Relaxed structures: Fm-3m Al(100) on Pnma SrZrO3(010)

9 cells of Al(100) on 2 of SrZrO3(010), with [01-1] along [101]; the film is strained by −2.4% and −3.1% in the plane and +3.2% along its normal. The learned potential PET-MAD placed the film on the substrate, for up to three pairs of terminations. DFT then relaxed up to 6 Å on each side of the interface, with the rest of the substrate held and the rest of the film rigid, and the same atoms of each slab alone.

The interface (Al54O60Sr20Zr20), relaxed in r2SCAN+rVV10:
154
Lattice="5.782 5.8258 0 -5.782 5.8258 0 0 0 44.8" pbc="T T F"
O -2.51 2.736 6.692
O -0.38 5.648 6.691
O 5.402 5.648 6.691
O -2.51 8.562 6.692
Sr -0.111 3.154 6.84
Sr -2.775 6.064 6.836
Sr 3.007 6.064 6.836
Sr -0.111 8.98 6.84
O 1.163 1.737 8.438
O -4.052 4.651 8.437
O 1.73 4.651 8.437
O 1.163 7.563 8.438
Zr 0.014 0.02 8.692
Zr -2.903 2.931 8.692
Zr 2.879 2.931 8.692
Zr 0.014 5.846 8.692
O -1.166 4.085 8.994
O -1.724 6.997 8.993
O 4.058 6.997 8.993
O -1.166 9.91 8.994
Sr -0.021 2.729 10.803
O 2.478 3.032 10.789
Sr -2.868 5.641 10.802
Sr 2.914 5.641 10.802
O -5.368 5.944 10.788
O 0.414 5.944 10.788
Sr -0.021 8.555 10.803
O 2.478 8.858 10.789
O -1.227 4.151 12.514
O -1.664 7.064 12.514
O 4.118 7.064 12.514
O -1.227 9.977 12.514
Zr 0 0 12.826
Zr -2.891 2.913 12.826
Zr 2.891 2.913 12.826
Zr 0 5.826 12.826
O 1.227 1.675 13.139
O -4.118 4.588 13.139
O 1.664 4.588 13.139
O 1.227 7.5 13.139
O -2.47 2.806 14.877
Sr 0.036 3.091 14.877
O -0.421 5.719 14.877
O 5.361 5.718 14.877
Sr -2.927 6.004 14.877
Sr 2.855 6.004 14.877
O -2.47 8.631 14.877
Sr 0.036 8.917 14.877
O 1.227 1.675 16.615
O -4.118 4.588 16.615
O 1.664 4.588 16.615
O 1.227 7.5 16.615
Zr 0 0 16.928
Zr -2.891 2.913 16.928
Zr 2.891 2.913 16.928
Zr 0 5.826 16.928
O -1.227 4.151 17.241
O -1.664 7.064 17.241
O 4.118 7.064 17.241
O -1.227 9.977 17.241
Sr -0.036 2.735 18.979
O 2.47 3.02 18.979
Sr -2.855 5.648 18.979
Sr 2.927 5.648 18.979
O -5.361 5.933 18.979
O 0.42 5.933 18.979
Sr -0.036 8.561 18.979
O 2.47 8.846 18.979
O -1.244 4.171 20.702
O -1.647 7.078 20.694
O 4.135 7.081 20.714
O -1.244 9.987 20.702
Zr -2.892 2.92 21.015
Zr 0.002 5.829 21.023
Zr -2.894 8.732 21.021
Zr 0 11.648 21.022
O 1.242 1.65 21.337
O -4.141 4.571 21.334
O 1.652 4.568 21.318
O 1.249 7.49 21.317
Sr 0.017 3.121 23.046
Sr 2.846 6.026 23.034
Sr 0.031 8.899 23.044
O -2.438 2.839 23.077
O -0.424 5.742 23.077
O 5.281 5.668 23.09
Sr -2.895 5.988 23.064
O -2.416 8.585 23.085
O 1.617 4.482 24.528
O 1.255 1.558 24.576
O -4.219 4.486 24.611
O 1.325 7.415 24.568
Zr 2.782 2.914 25.045
Zr -5.745 5.84 25.051
Zr 0.118 5.87 25.09
Zr 2.831 8.793 25.062
O -1.05 3.969 25.324
O -1.785 6.832 25.363
O 4.032 6.968 25.424
O -1.234 9.854 25.5
Al -0.657 3.775 27.133
Al -2.054 6.449 27.149
Al 3.834 6.999 27.271
Al -1.33 9.839 27.349
Al 1.79 5.174 27.698
Al 0.604 7.672 27.819
Al 1.965 2.483 27.892
Al -3.305 3.922 27.936
Al -5.243 5.968 28.005
Al -1.541 7.829 29.709
Al -1.475 3.968 29.932
Al 4.218 5.861 29.87
Al 2.387 7.828 29.938
Al 0.359 9.738 29.865
Al 0.345 2.007 29.997
Al -3.403 5.897 29.97
Al 0.407 5.901 29.96
Al 2.311 3.947 30.068
Al -1.527 2.007 31.995
Al -3.45 3.941 31.982
Al 0.388 3.949 32.014
Al -5.404 5.881 31.987
Al -1.518 5.895 31.983
Al 2.331 5.906 31.998
Al -3.436 7.822 32.002
Al 0.373 7.834 31.973
Al -1.524 9.763 31.969
Al 0.397 2.006 33.961
Al -1.531 3.948 33.961
Al 2.324 3.948 33.961
Al -3.458 5.89 33.961
Al 0.397 5.889 33.961
Al 4.251 5.889 33.961
Al -1.531 7.832 33.961
Al 2.324 7.832 33.961
Al 0.397 9.773 33.961
Al -1.531 2.004 36.023
Al -3.458 3.946 36.023
Al 0.396 3.946 36.023
Al -5.386 5.888 36.023
Al -1.531 5.888 36.023
Al 2.324 5.888 36.023
Al -3.458 7.83 36.023
Al 0.396 7.83 36.023
Al -1.531 9.772 36.023
Al 0.398 2.003 38.093
Al -1.53 3.945 38.093
Al 2.325 3.945 38.093
Al -3.457 5.887 38.093
Al 0.398 5.887 38.093
Al 4.252 5.887 38.093
Al -1.53 7.829 38.093
Al 2.325 7.829 38.093
Al 0.398 9.771 38.093

The strained slab of Fm-3m Al(100) alone (Al54), relaxed in r2SCAN+rVV10:
54
Lattice="5.782 5.8258 0 -5.782 5.8258 0 0 0 24" pbc="T T F"
Al -1.533 2.004 7.065
Al -3.46 3.946 7.065
Al 0.395 3.946 7.065
Al -5.387 5.887 7.065
Al -1.533 5.888 7.065
Al 2.322 5.887 7.065
Al -3.46 7.829 7.065
Al 0.395 7.829 7.065
Al -1.533 9.771 7.065
Al 0.395 2.004 9.083
Al -1.533 3.946 9.083
Al 2.322 3.946 9.083
Al -3.46 5.888 9.083
Al 0.395 5.888 9.083
Al 4.249 5.888 9.083
Al -1.533 7.829 9.083
Al 2.322 7.829 9.083
Al 0.395 9.771 9.083
Al -1.533 2.004 11.023
Al -3.46 3.946 11.023
Al 0.394 3.946 11.023
Al -5.387 5.888 11.023
Al -1.533 5.888 11.023
Al 2.322 5.888 11.023
Al -3.46 7.829 11.023
Al 0.395 7.829 11.023
Al -1.533 9.771 11.023
Al 0.394 2.004 13.026
Al -1.533 3.946 13.026
Al 2.322 3.946 13.026
Al -3.46 5.888 13.026
Al 0.394 5.888 13.026
Al 4.249 5.888 13.026
Al -1.533 7.83 13.026
Al 2.322 7.83 13.026
Al 0.394 9.772 13.026
Al -1.534 2.003 15.088
Al -3.461 3.945 15.088
Al 0.394 3.945 15.088
Al -5.388 5.886 15.088
Al -1.534 5.886 15.088
Al 2.321 5.886 15.088
Al -3.461 7.828 15.088
Al 0.394 7.828 15.088
Al -1.534 9.77 15.088
Al 0.395 2.001 17.158
Al -1.532 3.943 17.158
Al 2.323 3.943 17.158
Al -3.459 5.885 17.158
Al 0.395 5.885 17.158
Al 4.25 5.885 17.158
Al -1.532 7.827 17.158
Al 2.323 7.827 17.158
Al 0.395 9.769 17.158

The interface (Al54O60Sr20Zr20), relaxed in r2SCAN+rVV10:
154
Lattice="5.782 5.8258 0 -5.782 5.8258 0 0 0 46.08" pbc="T T F"
O -1.298 4.22 7.124
O -1.593 7.132 7.129
O 4.189 7.132 7.129
O -1.298 10.046 7.124
Zr -2.825 2.938 7.401
Zr -0.068 5.849 7.402
Zr 5.714 5.849 7.402
Zr -2.825 8.763 7.401
O 1.35 1.535 7.624
O -4.24 4.449 7.626
O 1.542 4.449 7.626
O 1.35 7.361 7.624
Sr 0.061 3.045 9.243
Sr -2.953 5.96 9.245
Sr 2.829 5.96 9.245
Sr 0.061 8.871 9.243
O -2.48 2.832 9.355
O -0.409 5.742 9.355
O 5.373 5.742 9.355
O -2.48 8.658 9.355
O 1.225 1.672 11.082
O -4.116 4.585 11.083
O 1.665 4.585 11.083
O 1.225 7.498 11.082
Zr 0.005 5.813 11.414
Zr -2.898 8.727 11.413
Zr 2.884 8.727 11.413
Zr 0.005 11.639 11.414
O -1.227 4.151 11.712
O -1.664 7.064 11.712
O 4.118 7.064 11.712
O -1.227 9.977 11.712
Sr -0.036 2.735 13.45
O 2.47 3.02 13.45
Sr -2.855 5.648 13.45
Sr 2.927 5.648 13.45
O -5.361 5.933 13.45
O 0.42 5.933 13.45
Sr -0.036 8.561 13.45
O 2.47 8.846 13.45
O -1.227 4.151 15.188
O -1.664 7.064 15.188
O 4.118 7.064 15.188
O -1.227 9.977 15.188
Zr 0 0 15.501
Zr -2.891 2.913 15.501
Zr 2.891 2.913 15.501
Zr 0 5.826 15.501
O 1.227 1.675 15.814
O -4.118 4.588 15.814
O 1.664 4.588 15.814
O 1.227 7.5 15.814
O -2.47 2.806 17.552
Sr 0.036 3.091 17.552
O -0.421 5.719 17.552
O 5.361 5.718 17.552
Sr -2.927 6.004 17.552
Sr 2.855 6.004 17.552
O -2.47 8.631 17.552
Sr 0.036 8.917 17.552
O 1.227 1.675 19.289
O -4.118 4.588 19.289
O 1.664 4.588 19.289
O 1.227 7.5 19.289
Zr 0 0 19.602
Zr -2.891 2.913 19.602
Zr 2.891 2.913 19.602
Zr 0 5.826 19.602
O -1.227 4.151 19.915
O -1.664 7.064 19.915
O 4.118 7.064 19.915
O -1.227 9.977 19.915
Sr -0.032 2.737 21.622
Sr -2.853 5.639 21.638
Sr 2.921 5.654 21.641
Sr -0.008 8.559 21.633
O 2.474 8.871 21.607
O 2.47 3.016 21.682
O -5.343 5.945 21.659
O 0.413 5.897 21.653
O 4.16 7.05 23.324
O -1.19 4.159 23.391
O -1.657 7.061 23.42
O -1.224 9.968 23.401
Zr 0.002 0.009 23.699
Zr -2.841 2.915 23.695
Zr 2.884 2.916 23.743
Zr 0.012 5.819 23.698
O 1.277 7.451 23.866
O -4.127 4.576 23.954
O 1.244 1.653 24.104
O 1.648 4.559 24.092
Sr 0.08 8.861 25.454
O -2.478 2.751 25.617
Sr -2.926 5.974 25.649
Sr -0.06 3.102 25.744
Sr 2.863 6.096 25.687
O 5.384 5.636 25.805
O -0.362 5.9 25.811
O -2.376 8.596 25.8
Al -0.264 6.167 27.636
Al -2.251 8.724 27.632
Al -0.293 11.321 27.639
Al 1.618 4.54 28.599
Al -4.311 7.25 28.627
Al 0.524 8.766 28.556
Al -2.617 5.05 28.761
Al 3.232 6.802 28.811
Al -0.713 3.066 28.86
Al -4.657 4.896 30.587
Al 1.158 6.934 30.62
Al -0.661 1.02 30.747
Al -2.681 3.021 30.711
Al -0.68 5.041 30.729
Al 3.146 4.956 30.818
Al -2.665 6.898 30.788
Al -0.829 8.82 30.792
Al 1.244 3.026 30.855
Al -0.733 3.015 32.76
Al -2.648 4.955 32.772
Al 1.207 4.979 32.79
Al -4.567 6.873 32.792
Al -0.719 6.913 32.791
Al 3.136 6.898 32.776
Al -2.651 8.836 32.833
Al 1.203 8.836 32.751
Al -0.711 10.762 32.787
Al -0.717 1.071 34.753
Al -2.645 3.013 34.753
Al 1.21 3.013 34.753
Al -4.572 4.955 34.753
Al -0.717 4.955 34.753
Al 3.137 4.955 34.753
Al -2.645 6.897 34.753
Al 1.21 6.897 34.753
Al -0.717 8.839 34.753
Al -0.718 3.012 36.815
Al -2.645 4.954 36.815
Al 1.21 4.954 36.815
Al -4.572 6.896 36.815
Al -0.718 6.896 36.815
Al 3.137 6.896 36.815
Al -2.645 8.838 36.815
Al 1.21 8.838 36.815
Al -0.718 10.779 36.815
Al -0.716 1.068 38.885
Al -2.644 3.01 38.885
Al 1.211 3.01 38.885
Al -4.571 4.952 38.885
Al -0.716 4.952 38.885
Al 3.138 4.952 38.885
Al -2.643 6.894 38.885
Al 1.211 6.894 38.885
Al -0.716 8.836 38.885
